Relaxed structures: P6/mmm TaB2(10-11) on P42/nmc HfO2(100)

4 cells of TaB2(10-11) on 3 of HfO2(100), with [1-210] along [011]; the film is strained by +3.9% and +1.1% in the plane and −0.5% along its normal. The learned potential PET-MAD placed the film on the substrate, for up to three pairs of terminations. DFT then relaxed up to 6 Å on each side of the interface, with the rest of the substrate held and the rest of the film rigid, and the same atoms of each slab alone.

The interface (48 B, 33 Hf, 66 O and 24 Ta atoms), relaxed in r2SCAN+rVV10:
171
Lattice="3.5642 5.1523 0 -7.1284 5.1523 0 0 0 44.8" pbc="T T F"
O -1.783 3.343 6.933
O 1.781 3.343 6.933
O -5.347 6.063 6.868
O -1.782 6.063 6.868
O 1.782 6.063 6.868
O -1.783 8.495 6.933
Hf -0.001 2.046 7.208
Hf -3.565 7.199 7.208
Hf -0.001 7.199 7.208
Hf -5.346 4.676 8.473
Hf -1.782 4.676 8.473
Hf 1.782 4.676 8.473
O 0.001 0.693 8.72
O -3.563 5.846 8.72
O 0.001 5.846 8.72
O -3.565 3.313 8.767
O -0.001 3.313 8.767
O -3.565 8.465 8.767
O -5.348 4.135 10.533
O -1.784 4.135 10.533
O 1.78 4.135 10.533
O -1.782 1.568 10.689
Hf 0.002 2.522 10.699
O -5.346 6.72 10.689
O -1.782 6.72 10.689
Hf -3.562 7.675 10.699
Hf 0.002 7.675 10.699
O 0 1.038 12.373
O -3.564 3.615 12.373
O 0 3.614 12.373
Hf -5.346 5.152 12.373
Hf -1.782 5.152 12.373
Hf 1.782 5.152 12.373
O -3.564 6.191 12.373
O 0 6.191 12.373
O -3.564 8.767 12.373
O -1.782 1.538 14.155
Hf -3.564 2.576 14.155
Hf 0 2.576 14.155
O -5.346 4.114 14.155
O -1.782 4.114 14.155
O 1.782 4.114 14.155
O -5.346 6.69 14.155
O -1.782 6.69 14.155
Hf -3.564 7.728 14.155
O 0 1.038 15.937
O -3.564 3.615 15.937
O 0 3.614 15.937
Hf -5.346 5.152 15.937
Hf -1.782 5.152 15.937
Hf 1.782 5.152 15.937
O -3.564 6.191 15.937
O 0 6.191 15.937
O -3.564 8.767 15.937
O -1.782 1.538 17.719
Hf -3.564 2.576 17.719
Hf 0 2.576 17.719
O -5.346 4.114 17.719
O -1.782 4.114 17.719
O 1.782 4.114 17.719
O -5.346 6.69 17.719
O -1.782 6.69 17.719
Hf -3.564 7.728 17.719
O 0 1.038 19.501
O -3.564 3.615 19.501
O 0 3.614 19.501
Hf -5.346 5.152 19.501
Hf -1.782 5.152 19.501
Hf 1.782 5.152 19.501
O -3.564 6.191 19.501
O 0 6.191 19.501
O -3.564 8.767 19.501
O -1.923 1.586 21.192
Hf -0.13 2.474 21.218
O -5.433 4.072 21.223
Hf -3.62 2.627 21.262
O -5.365 6.671 21.288
O -1.788 4.124 21.391
O 2.15 4.254 21.35
O -1.721 6.67 21.357
Hf -3.58 7.82 21.367
O -0.157 1.041 22.878
O 0.429 3.507 22.867
Hf -5.36 5.207 22.941
O -3.552 6.319 22.961
O -3.81 3.669 23.115
Hf -1.908 5.167 23.159
Hf 1.858 4.889 23.404
O -3.46 8.829 23.424
O -0.008 6.058 23.487
O -1.592 3.574 24.339
Hf 0.077 2.383 24.539
O -5.453 6.3 24.595
Hf -3.227 2.474 24.794
O -1.429 1.127 25.139
Hf -3.71 7.391 25.091
O 1.512 3.732 25.154
O -1.633 7.689 25.243
O -3.119 5.405 25.264
B -2.715 2.746 27.13
B -0.848 5.269 27.093
B -5.364 6.582 27.09
B -3.553 9.155 27.074
Ta 1.166 3.818 27.34
Ta -3.262 5.153 27.281
Ta -0.718 1.232 27.372
B -1.264 3.642 27.402
Ta -1.546 7.716 27.368
B -5.729 4.941 27.452
B 0.482 6.209 27.536
B -3.958 7.508 27.551
B -0.328 2.951 29.013
B -4.775 4.256 29.042
B -2.988 6.815 29.044
B 1.449 5.529 29.051
Ta -2.774 2.792 29.405
Ta -0.978 5.36 29.425
Ta -5.446 6.655 29.407
Ta -3.643 9.224 29.397
B -0.742 1.323 29.727
B 1.044 3.894 29.722
B -3.401 5.18 29.716
B -1.628 7.771 29.742
B 0.216 0.631 31.115
B 2.006 3.209 31.104
B -2.458 4.494 31.115
B -0.67 7.078 31.115
Ta -0.431 3.044 31.457
Ta -4.892 4.339 31.468
Ta 1.354 5.623 31.459
Ta -3.098 6.902 31.46
B -2.867 2.865 31.8
B -1.085 5.441 31.8
B -5.54 6.729 31.8
B -3.758 9.305 31.8
B -1.93 2.188 33.175
B -0.148 4.764 33.175
B -4.603 6.053 33.175
B -2.821 8.629 33.175
Ta 0.078 0.734 33.52
Ta 1.86 3.31 33.52
Ta -2.595 4.598 33.52
Ta -0.813 7.174 33.52
B -0.576 3.139 33.863
B -5.032 4.427 33.863
B 1.206 5.715 33.863
B -3.25 7.003 33.863
B 0.377 2.444 35.242
B -4.078 3.732 35.242
B 2.159 5.02 35.242
B -2.296 6.308 35.242
Ta -2.064 2.276 35.56
Ta -0.282 4.853 35.56
Ta -4.737 6.141 35.56
Ta -2.955 8.717 35.56
B -0.023 0.8 35.923
B 1.759 3.376 35.923
B -2.696 4.664 35.923
B -0.914 7.24 35.923
Ta 0.257 2.524 37.544
Ta -4.199 3.812 37.544
Ta 2.039 5.1 37.544
Ta -2.417 6.388 37.544
B -1.764 3.99 37.599
B -6.219 5.278 37.599
B 0.018 6.566 37.599
B -4.437 7.854 37.599
B -2.115 2.318 37.932
B -0.333 4.894 37.932
B -4.789 6.182 37.932
B -3.007 8.758 37.932

The strained slab of P6/mmm TaB2(10-11) alone (48 B and 24 Ta atoms), relaxed in r2SCAN+rVV10:
72
Lattice="3.5642 5.1523 0 -7.1284 5.1523 0 0 0 24" pbc="T T F"
B -2.795 2.798 6.551
B -1.013 5.374 6.551
B -5.468 6.662 6.551
B -3.686 9.239 6.551
B -1.38 3.714 6.883
B -5.835 5.002 6.882
B 0.402 6.29 6.882
B -4.053 7.578 6.883
Ta -0.738 1.326 6.959
Ta 1.044 3.902 6.959
Ta -3.412 5.19 6.959
Ta -1.629 7.767 6.959
B -0.455 3.049 8.568
B -4.911 4.337 8.568
B 1.327 5.625 8.568
B -3.128 6.913 8.568
Ta -2.873 2.862 8.939
Ta -1.091 5.438 8.939
Ta -5.547 6.726 8.939
Ta -3.765 9.302 8.939
B -0.849 1.401 9.244
B 0.933 3.977 9.244
B -3.522 5.265 9.244
B -1.74 7.841 9.244
B 0.115 0.704 10.625
B 1.897 3.281 10.625
B -2.559 4.569 10.625
B -0.776 7.145 10.625
Ta -0.533 3.103 10.978
Ta -4.988 4.392 10.978
Ta 1.25 5.68 10.978
Ta -3.206 6.968 10.978
B -2.975 2.937 11.314
B -1.193 5.514 11.314
B -5.648 6.802 11.314
B -3.866 9.378 11.314
B -2.038 2.261 12.688
B -0.256 4.837 12.688
B -4.712 6.125 12.688
B -2.929 8.701 12.688
Ta -0.03 0.806 13.034
Ta 1.752 3.383 13.034
Ta -2.704 4.671 13.034
Ta -0.922 7.247 13.034
B -0.685 3.212 13.376
B -5.14 4.5 13.376
B 1.097 5.788 13.376
B -3.358 7.076 13.376
B 0.269 2.517 14.756
B -4.186 3.805 14.756
B 2.051 5.093 14.756
B -2.404 6.381 14.756
Ta -2.172 2.349 15.073
Ta -0.39 4.925 15.073
Ta -4.846 6.213 15.073
Ta -3.063 8.79 15.073
B -0.131 0.873 15.437
B 1.651 3.449 15.437
B -2.804 4.737 15.437
B -1.022 7.313 15.437
Ta 0.148 2.596 17.057
Ta -4.307 3.884 17.057
B -1.872 4.063 17.113
Ta 1.931 5.172 17.057
B -6.327 5.351 17.113
Ta -2.525 6.461 17.057
B -0.09 6.639 17.113
B -4.545 7.927 17.113
B -2.224 2.391 17.446
B -0.442 4.967 17.446
B -4.897 6.255 17.446
B -3.115 8.831 17.446
